Relaxed structures: Pm-3m YAg(100) on Fm-3m Ir(100)

5 cells of YAg(100) on 9 of Ir(100), with [02-1] along [011]; the film is strained by +0.7% and +0.7% in the plane and −0.8% along its normal. The learned potential PET-MAD placed the film on the substrate, for up to three pairs of terminations. DFT then relaxed up to 6 Å on each side of the interface, with the rest of the substrate held and the rest of the film rigid, and the same atoms of each slab alone.

The interface (20 Ag, 63 Ir and 20 Y atoms), relaxed in r2SCAN+rVV10:
103
Lattice="8.1302 0 0 0 8.1302 0 0 0 40.32" pbc="T T F"
Ir 0.005 2.704 7.082
Ir 2.715 2.704 7.082
Ir 5.425 2.704 7.082
Ir 0.005 5.414 7.082
Ir 2.715 5.414 7.082
Ir 5.425 5.414 7.082
Ir 0.005 8.124 7.082
Ir 2.715 8.124 7.082
Ir 5.425 8.124 7.082
Ir 1.358 1.351 8.906
Ir 4.068 1.351 8.906
Ir 6.778 1.351 8.906
Ir 1.358 4.062 8.906
Ir 4.068 4.062 8.906
Ir 6.778 4.062 8.906
Ir 1.358 6.772 8.906
Ir 4.068 6.772 8.906
Ir 6.778 6.772 8.906
Ir 0.001 2.709 10.834
Ir 2.711 2.709 10.834
Ir 5.421 2.709 10.834
Ir 0.001 5.419 10.834
Ir 2.711 5.419 10.834
Ir 5.421 5.419 10.834
Ir 0.001 8.129 10.834
Ir 2.711 8.129 10.834
Ir 5.421 8.129 10.834
Ir 1.355 1.355 12.765
Ir 4.065 1.355 12.765
Ir 6.775 1.355 12.765
Ir 1.355 4.065 12.765
Ir 4.065 4.065 12.765
Ir 6.775 4.065 12.765
Ir 1.355 6.775 12.765
Ir 4.065 6.775 12.765
Ir 6.775 6.775 12.765
Ir 0 0 14.685
Ir 5.422 0.003 14.689
Ir 0.003 2.708 14.689
Ir 2.713 2.717 14.693
Ir 5.413 2.713 14.694
Ir 2.717 5.417 14.694
Ir 5.417 5.413 14.694
Ir 8.127 5.421 14.689
Ir 2.708 8.127 14.689
Ir 4.045 1.334 16.635
Ir 1.373 1.369 16.614
Ir 6.761 1.372 16.614
Ir 6.795 4.044 16.636
Ir 1.335 4.085 16.635
Ir 4.066 4.065 16.647
Ir 1.368 6.757 16.614
Ir 4.086 6.795 16.636
Ir 6.758 6.762 16.615
Ir 0.001 0 18.346
Ir 5.429 0.007 18.544
Ir 0.008 2.702 18.543
Ir 2.687 2.732 18.487
Ir 5.397 2.686 18.488
Ir 2.732 5.443 18.488
Ir 5.444 5.397 18.489
Ir 8.122 5.428 18.542
Ir 2.703 8.122 18.541
Y 3.684 1.586 20.727
Y 6.535 3.689 20.727
Y 1.585 4.432 20.725
Y 4.427 6.535 20.726
Y 8.107 8.11 20.867
Ag 5.8 0.8 22.822
Ag 0.793 2.306 22.814
Ag 4.059 4.057 22.802
Ag 7.316 5.8 22.826
Ag 2.306 7.322 22.817
Y 3.26 1.615 24.437
Y 6.5 3.263 24.439
Y 1.614 4.851 24.434
Y 4.848 6.501 24.436
Y 8.12 8.122 24.56
Ag 5.681 0.805 26.323
Ag 0.803 2.431 26.323
Ag 4.055 4.057 26.323
Ag 7.307 5.683 26.323
Ag 2.429 7.309 26.323
Y 3.242 1.618 28.114
Y 6.494 3.244 28.114
Y 1.616 4.87 28.114
Y 4.868 6.496 28.114
Y 8.12 8.122 28.114
Ag 5.683 0.809 29.883
Ag 0.805 2.435 29.883
Ag 4.057 4.061 29.883
Ag 7.309 5.687 29.883
Ag 2.431 7.313 29.883
Y 3.242 1.616 31.695
Y 6.494 3.242 31.695
Y 1.616 4.868 31.695
Y 4.868 6.494 31.695
Y 8.12 8.12 31.695
Ag 5.684 0.808 33.383
Ag 0.805 2.434 33.383
Ag 4.058 4.06 33.383
Ag 7.31 5.686 33.383
Ag 2.432 7.312 33.383

The strained slab of Pm-3m YAg(100) alone (20 Ag and 20 Y atoms), relaxed in r2SCAN+rVV10:
40
Lattice="8.1302 0 0 0 8.1302 0 0 0 25.6" pbc="T T F"
Y 3.255 1.62 6.634
Y 6.507 3.246 6.634
Y 1.629 4.872 6.634
Y 4.881 6.498 6.634
Y 0.003 8.124 6.634
Ag 5.69 0.807 8.265
Ag 0.811 2.433 8.265
Ag 4.064 4.059 8.265
Ag 7.316 5.685 8.265
Ag 2.438 7.311 8.265
Y 3.247 1.616 10.124
Y 6.499 3.242 10.124
Y 1.621 4.868 10.124
Y 4.873 6.494 10.124
Y 8.125 8.12 10.124
Ag 5.686 0.804 11.906
Ag 0.808 2.43 11.906
Ag 4.06 4.056 11.906
Ag 7.312 5.682 11.906
Ag 2.434 7.308 11.906
Y 3.247 1.617 13.698
Y 6.499 3.243 13.698
Y 1.621 4.869 13.698
Y 4.873 6.495 13.698
Y 8.125 8.121 13.698
Ag 5.688 0.808 15.466
Ag 0.81 2.434 15.466
Ag 4.062 4.06 15.466
Ag 7.314 5.686 15.466
Ag 2.436 7.312 15.466
Y 3.247 1.615 17.278
Y 6.499 3.24 17.278
Y 1.621 4.867 17.278
Y 4.873 6.493 17.278
Y 8.125 8.119 17.278
Ag 5.689 0.806 18.966
Ag 0.81 2.432 18.966
Ag 4.063 4.058 18.966
Ag 7.315 5.684 18.966
Ag 2.437 7.31 18.966

The interface (20 Ag, 63 Ir and 20 Y atoms), relaxed in r2SCAN+rVV10:
103
Lattice="8.1302 0 0 0 8.1302 0 0 0 38.4" pbc="T T F"
Ir 0.005 2.704 6.557
Ir 2.715 2.704 6.557
Ir 5.425 2.704 6.557
Ir 0.005 5.414 6.557
Ir 2.715 5.414 6.557
Ir 5.425 5.414 6.557
Ir 0.005 8.124 6.557
Ir 2.715 8.124 6.557
Ir 5.425 8.124 6.557
Ir 1.358 1.351 8.381
Ir 4.068 1.351 8.381
Ir 6.778 1.351 8.381
Ir 1.358 4.062 8.381
Ir 4.068 4.062 8.381
Ir 6.778 4.062 8.381
Ir 1.358 6.772 8.381
Ir 4.068 6.772 8.381
Ir 6.778 6.772 8.381
Ir 0.001 2.709 10.309
Ir 2.711 2.709 10.309
Ir 5.421 2.709 10.309
Ir 0.001 5.419 10.309
Ir 2.711 5.419 10.309
Ir 5.421 5.419 10.309
Ir 0.001 8.129 10.309
Ir 2.711 8.129 10.309
Ir 5.421 8.129 10.309
Ir 1.355 1.355 12.241
Ir 4.065 1.355 12.241
Ir 6.775 1.355 12.241
Ir 1.355 4.065 12.241
Ir 4.065 4.065 12.241
Ir 6.775 4.065 12.241
Ir 1.355 6.775 12.241
Ir 4.065 6.775 12.241
Ir 6.775 6.775 12.241
Ir 0.001 0.006 14.172
Ir 2.707 2.711 14.173
Ir 5.419 2.704 14.172
Ir 8.124 2.711 14.172
Ir 0.001 5.423 14.173
Ir 2.71 5.42 14.163
Ir 5.419 5.417 14.173
Ir 2.713 8.129 14.173
Ir 5.426 8.129 14.172
Ir 1.347 1.359 16.095
Ir 4.073 1.351 16.094
Ir 6.774 1.355 16.138
Ir 1.355 4.065 16.109
Ir 4.064 4.065 16.108
Ir 6.771 4.057 16.095
Ir 1.355 6.775 16.108
Ir 4.065 6.774 16.107
Ir 6.778 6.783 16.094
Ir 2.659 0.045 17.938
Ir 2.761 2.664 17.941
Ir 8.085 5.369 17.939
Ir 5.466 5.471 17.939
Ir 0.027 2.72 17.999
Ir 5.408 2.738 17.998
Ir 2.71 5.421 17.968
Ir 0.01 8.103 17.997
Ir 5.392 8.118 17.997
Ag 6.77 1.354 19.902
Ag 1.802 3.69 20.109
Ag 4.442 4.52 20.109
Ag 0.968 6.329 20.114
Ag 3.611 7.164 20.114
Y 1.223 0.9 20.615
Y 4.196 1.824 20.637
Y 7.232 3.935 20.62
Y 6.308 6.908 20.631
Y 2.708 5.421 22.099
Ag 6.767 1.36 22.817
Ag 1.845 2.744 22.981
Ag 5.379 4.557 22.978
Ag 0.027 6.263 22.985
Ag 3.551 8.097 22.983
Y 1.072 0.538 24.823
Y 4.324 2.164 24.823
Y 7.577 3.79 24.823
Y 2.698 5.416 24.823
Y 5.95 7.042 24.823
Ag 6.763 1.351 26.615
Ag 1.885 2.977 26.615
Ag 5.137 4.603 26.615
Ag 0.259 6.229 26.615
Ag 3.511 7.855 26.615
Y 1.073 0.537 28.398
Y 4.325 2.163 28.398
Y 7.577 3.789 28.398
Y 2.699 5.415 28.398
Y 5.951 7.041 28.398
Ag 6.766 1.353 30.256
Ag 1.888 2.979 30.256
Ag 5.14 4.605 30.256
Ag 0.262 6.231 30.256
Ag 3.514 7.857 30.256
Y 1.079 0.54 31.888
Y 4.331 2.167 31.888
Y 7.583 3.793 31.888
Y 2.705 5.419 31.888
Y 5.957 7.045 31.888

The strained slab of Pm-3m YAg(100) alone (20 Ag and 20 Y atoms), relaxed in r2SCAN+rVV10:
40
Lattice="8.1302 0 0 0 8.1302 0 0 0 25.6" pbc="T T F"
Ag 6.756 1.346 6.585
Ag 1.869 2.979 6.586
Ag 5.117 4.599 6.585
Ag 0.259 6.22 6.586
Ag 3.496 7.833 6.585
Y 1.061 0.531 8.238
Y 4.311 2.155 8.234
Y 7.562 3.784 8.239
Y 2.686 5.407 8.247
Y 5.94 7.035 8.236
Ag 6.749 1.342 10.143
Ag 1.873 2.966 10.144
Ag 5.126 4.593 10.143
Ag 0.244 6.222 10.144
Ag 3.501 7.849 10.144
Y 1.059 0.529 11.903
Y 4.311 2.155 11.903
Y 7.563 3.781 11.903
Y 2.685 5.407 11.903
Y 5.937 7.033 11.903
Ag 6.75 1.342 13.694
Ag 1.872 2.968 13.694
Ag 5.124 4.594 13.694
Ag 0.246 6.22 13.694
Ag 3.498 7.846 13.694
Y 1.059 0.527 15.477
Y 4.311 2.154 15.477
Y 7.563 3.78 15.477
Y 2.685 5.406 15.477
Y 5.937 7.032 15.477
Ag 6.753 1.343 17.336
Ag 1.875 2.969 17.336
Ag 5.127 4.596 17.336
Ag 0.249 6.221 17.336
Ag 3.501 7.848 17.336
Y 1.066 0.531 18.967
Y 4.318 2.157 18.967
Y 7.57 3.783 18.967
Y 2.692 5.409 18.967
Y 5.944 7.035 18.967
